Relaxed structures: AgNbO3/KNbO3 on AgNbO3(001)

Each layer is strained to the substrate's lattice, and an alloy is one ordered cell. In a superlattice, the layers' middles were held while the interfaces relaxed.

Bulk AgNbO3, strained in its (001) plane, started from a⁻a⁻c⁻ tilts (AgNbO3), relaxed in r2SCAN:
{"group": "C2/c", "cell": {"a": 9.537, "b": 5.555, "c": 5.555, "beta": 124.47}, "sites": [["Ag", "4e", 0, 0.2518, 0.25], ["Nb", "4c", 0.25, 0.25, 0], ["O", "4e", 0, 0.3083, 0.75], ["O", "8f", 0.2208, 0.0326, 0.2538]]}
